Relaxed structures: P-4m2 HgCdTe2(100) [zincblende (110)] on F-43m CdTe(110)

1 cell of HgCdTe2(100) on 1 of CdTe(110), with [010] along [1-10]; the film is strained by +0.1% and −0.4% in the plane and +0.3% along its normal. The learned potential PET-MAD placed the film on the substrate, for up to three pairs of terminations. DFT then relaxed up to 6 Å on each side of the interface, with the rest of the substrate held and the rest of the film rigid, and the same atoms of each slab alone.

The interface (15 Cd, 5 Hg and 20 Te atoms), relaxed in r2SCAN+rVV10:
40
Lattice="4.6152 0 0 0 6.5269 0 0 0 57.6" pbc="T T F"
Te 4.613 5.041 6.678
Cd 2.304 3.733 7.484
Cd 4.614 6.459 9.098
Te 2.305 1.579 9.226
Cd 2.308 3.264 11.488
Te 0 4.895 11.488
Cd 0 0 13.796
Te 2.308 1.632 13.796
Cd 2.308 3.264 16.103
Te 0 4.895 16.103
Cd 0 0 18.411
Te 2.308 1.632 18.411
Cd 2.308 3.264 20.719
Te 0 4.895 20.719
Cd 0 0 23.026
Te 2.308 1.632 23.026
Cd 2.299 3.262 25.332
Te 4.608 4.888 25.321
Te 2.294 1.621 27.625
Cd 4.601 6.522 27.627
Cd 2.296 3.26 29.922
Te 4.6 4.878 29.915
Te 2.278 1.634 32.221
Hg 4.586 6.517 32.24
Cd 2.28 3.25 34.531
Te 4.587 4.869 34.534
Te 2.281 1.636 36.842
Hg 4.59 6.513 36.844
Cd 2.28 3.25 39.154
Te 4.587 4.869 39.157
Te 2.281 1.636 41.465
Hg 4.59 6.513 41.467
Cd 2.28 3.25 43.777
Te 4.587 4.869 43.78
Te 2.281 1.636 46.088
Hg 4.59 6.513 46.09
Te 4.583 4.825 48.378
Cd 2.277 3.179 48.474
Hg 4.591 0.447 50.129
Te 2.282 1.766 50.922

The strained slab of P-4m2 HgCdTe2(100) [zincblende (110)] alone (5 Cd, 5 Hg and 10 Te atoms), relaxed in r2SCAN+rVV10:
20
Lattice="4.6152 0 0 0 6.5269 0 0 0 34.56" pbc="T T F"
Te 4.582 5.005 6.658
Cd 2.273 3.682 7.483
Hg 4.592 6.386 9.089
Te 2.28 1.554 9.256
Cd 2.28 3.25 11.51
Te 4.587 4.869 11.514
Te 2.281 1.636 13.822
Hg 4.59 6.513 13.824
Cd 2.28 3.25 16.134
Te 4.587 4.869 16.137
Te 2.281 1.636 18.445
Hg 4.59 6.513 18.447
Cd 2.28 3.25 20.757
Te 4.587 4.869 20.76
Te 2.281 1.636 23.068
Hg 4.59 6.513 23.07
Te 4.583 4.825 25.358
Cd 2.277 3.179 25.454
Hg 4.591 0.447 27.109
Te 2.282 1.766 27.902

The interface (15 Cd, 5 Hg and 20 Te atoms), relaxed in r2SCAN+rVV10:
40
Lattice="4.6152 0 0 0 6.5269 0 0 0 57.6" pbc="T T F"
Te 4.613 5.041 6.66
Cd 2.304 3.733 7.466
Cd 4.614 6.459 9.08
Te 2.305 1.579 9.208
Cd 2.308 3.264 11.47
Te 0 4.895 11.47
Cd 0 0 13.778
Te 2.308 1.632 13.778
Cd 2.308 3.264 16.086
Te 0 4.895 16.086
Cd 0 0 18.393
Te 2.308 1.632 18.393
Cd 2.308 3.264 20.701
Te 0 4.895 20.701
Cd 0 0 23.009
Te 2.308 1.632 23.009
Cd 2.306 3.261 25.316
Te 4.612 4.888 25.304
Te 2.3 1.611 27.599
Cd 4.61 6.52 27.608
Hg 2.306 3.249 29.92
Te 4.613 4.891 29.909
Te 2.302 1.597 32.215
Cd 4.608 6.505 32.224
Hg 2.302 3.232 34.528
Te 4.609 4.882 34.526
Te 2.299 1.587 36.84
Cd 4.608 6.496 36.837
Te 4.609 4.882 39.149
Hg 2.302 3.232 39.151
Te 2.299 1.587 41.464
Cd 4.608 6.496 41.46
Hg 2.302 3.232 43.774
Te 4.609 4.882 43.772
Te 2.299 1.587 46.087
Cd 4.608 6.496 46.084
Te 4.61 4.8 48.339
Hg 2.306 3.106 48.51
Cd 4.601 0.4 50.113
Te 2.295 1.722 50.94

The strained slab of P-4m2 HgCdTe2(100) [zincblende (110)] alone (5 Cd, 5 Hg and 10 Te atoms), relaxed in r2SCAN+rVV10:
20
Lattice="4.6152 0 0 0 6.5269 0 0 0 34.56" pbc="T T F"
Te 4.61 4.989 6.673
Hg 2.303 3.704 7.488
Cd 4.606 6.423 9.088
Te 2.299 1.539 9.223
Hg 2.302 3.232 11.489
Te 4.609 4.882 11.486
Te 2.299 1.587 13.801
Cd 4.608 6.496 13.798
Hg 2.302 3.232 16.112
Te 4.609 4.882 16.11
Te 2.299 1.587 18.424
Cd 4.608 6.496 18.421
Hg 2.302 3.232 20.735
Te 4.609 4.882 20.733
Te 2.299 1.587 23.047
Cd 4.608 6.496 23.044
Te 4.61 4.8 25.3
Hg 2.306 3.106 25.471
Cd 4.601 0.4 27.074
Te 2.295 1.722 27.901
